Relaxed structures: Fm-3m ScSb(100) on P3121 BaZnO2(01-12)

4 cells of ScSb(100) on 1 of BaZnO2(01-12), with [001] along [2-1-10]; the film is strained by +3.6% and −0.1% in the plane and −0.4% along its normal. The learned potential PET-MAD placed the film on the substrate, for up to three pairs of terminations. DFT then relaxed up to 6 Å on each side of the interface, with the rest of the substrate held and the rest of the film rigid, and the same atoms of each slab alone.

The interface (21 Ba, 42 O, 16 Sb, 16 Sc and 21 Zn atoms), relaxed in r2SCAN+rVV10:
116
Lattice="5.8628 0 0 0 12.1664 0 0 0 43.2" pbc="T T F"
O 5.494 4.646 6.821
O 2.184 8.601 7.142
Ba 0.951 2.705 7.609
Ba 0.938 6.504 7.72
O 4.271 2.102 7.91
Zn 3.776 8.876 7.901
Zn 4.161 4.153 7.987
Ba 0.9 10.531 7.95
Zn 3.622 0.426 8.134
O 4.136 10.837 8.104
O 2.493 4.559 8.807
O 5.131 8.227 8.988
O 1.939 0.644 9.191
O 5.36 4.191 9.827
Zn 1.229 4.691 10.383
O 1.283 10.137 10.522
Ba 3.809 2.365 10.627
Ba 3.975 6.27 10.615
Zn 0.51 8.388 10.591
O 1.332 6.688 10.727
Ba 3.903 10.457 10.748
Zn 1.193 12.135 10.821
O 5.353 0.359 11.59
O 2.119 3.97 11.926
O 5.044 8.648 12.124
O 2.423 0.03 12.458
Zn 4.147 0.458 13.18
O 4.259 5.894 13.274
Ba 1.014 2.089 13.442
Zn 3.432 4.169 13.408
Ba 1.014 6.25 13.373
Ba 0.904 10.252 13.408
O 4.259 2.444 13.541
Zn 4.147 7.881 13.635
O 2.423 8.308 14.357
O 5.044 11.857 14.691
O 2.112 4.41 14.92
O 5.354 7.959 15.255
Zn 1.215 8.387 15.977
O 1.328 1.656 16.07
Ba 3.945 2.012 16.169
Ba 3.836 6.015 16.204
Ba 3.945 10.017 16.239
Zn 0.501 12.098 16.204
O 1.328 10.373 16.338
Zn 1.215 3.643 16.431
O 5.354 4.071 17.154
O 2.112 7.619 17.488
O 5.044 0.172 17.717
O 2.423 3.721 18.051
Zn 4.147 4.149 18.773
O 4.259 9.585 18.867
Ba 0.904 1.777 19.001
Ba 1.014 5.78 19.035
Zn 3.432 7.86 19.001
Ba 1.014 9.941 18.966
O 4.259 6.135 19.134
Zn 4.147 11.572 19.228
O 2.423 11.999 19.95
O 5.044 3.382 20.284
O 2.16 8.098 20.468
O 5.355 11.651 20.884
Zn 1.218 12.119 21.574
Zn 0.467 3.67 21.745
O 1.296 5.397 21.69
Ba 3.956 1.561 21.837
O 1.363 1.966 21.789
Ba 3.956 5.862 21.832
Ba 3.656 9.738 21.797
Zn 1.162 7.393 21.909
O 5.335 8.017 22.4
O 2.049 11.533 23.245
O 5.082 3.722 23.365
O 2.38 7.607 23.527
Ba 1.023 1.663 24.337
Ba 0.575 9.461 24.326
Ba 0.879 5.547 24.427
O 4.366 1.046 24.494
Zn 3.29 11.706 24.921
Zn 4.203 3.037 24.988
Zn 3.378 7.852 25.145
O 2.408 3.654 25.352
O 3.006 9.865 25.446
O 5.214 7.327 25.477
Sc 2.448 3.778 27.299
Sb 5.371 3.817 27.342
Sb 2.354 6.874 27.449
Sc 5.286 7.095 27.388
Sc 2.688 9.937 27.43
Sb 2.362 0.748 27.457
Sb 5.585 10.102 27.595
Sc 5.27 0.827 27.729
Sc 2.424 0.81 30.432
Sb 2.409 3.856 30.412
Sc 5.338 3.886 30.383
Sc 2.45 6.905 30.4
Sb 5.377 6.885 30.44
Sb 5.355 0.837 30.514
Sb 2.479 9.935 30.473
Sc 5.399 9.904 30.453
Sb 2.439 0.816 33.32
Sb 5.37 3.858 33.32
Sb 2.439 6.899 33.32
Sb 5.37 9.941 33.32
Sc 5.371 0.816 33.405
Sc 2.44 3.857 33.405
Sc 5.371 6.899 33.405
Sc 2.44 9.941 33.405
Sc 2.439 0.82 36.134
Sc 5.37 3.861 36.134
Sc 2.439 6.903 36.134
Sc 5.37 9.945 36.134
Sb 5.372 0.818 36.411
Sb 2.441 3.86 36.411
Sb 5.372 6.902 36.411
Sb 2.441 9.943 36.411

The strained slab of Fm-3m ScSb(100) alone (16 Sb and 16 Sc atoms), relaxed in r2SCAN+rVV10:
32
Lattice="5.8628 0 0 0 12.1664 0 0 0 22.4" pbc="T T F"
Sb 2.437 0.815 6.709
Sb 5.369 3.857 6.709
Sb 2.437 6.899 6.709
Sb 5.369 9.94 6.709
Sc 5.368 0.816 6.967
Sc 2.437 3.857 6.967
Sc 5.368 6.899 6.967
Sc 2.437 9.941 6.967
Sc 2.436 0.812 9.686
Sc 5.368 3.854 9.686
Sc 2.436 6.895 9.686
Sc 5.368 9.937 9.686
Sb 5.367 0.813 9.796
Sb 2.436 3.854 9.796
Sb 5.367 6.896 9.796
Sb 2.436 9.937 9.796
Sb 2.435 0.808 12.623
Sb 5.366 3.85 12.623
Sb 2.435 6.892 12.623
Sb 5.366 9.933 12.623
Sc 5.367 0.808 12.709
Sc 2.436 3.85 12.709
Sc 5.367 6.891 12.709
Sc 2.436 9.933 12.709
Sc 2.435 0.812 15.437
Sc 5.367 3.854 15.437
Sc 2.435 6.895 15.437
Sc 5.367 9.937 15.437
Sb 5.369 0.811 15.714
Sb 2.437 3.852 15.714
Sb 5.369 6.894 15.714
Sb 2.437 9.936 15.714
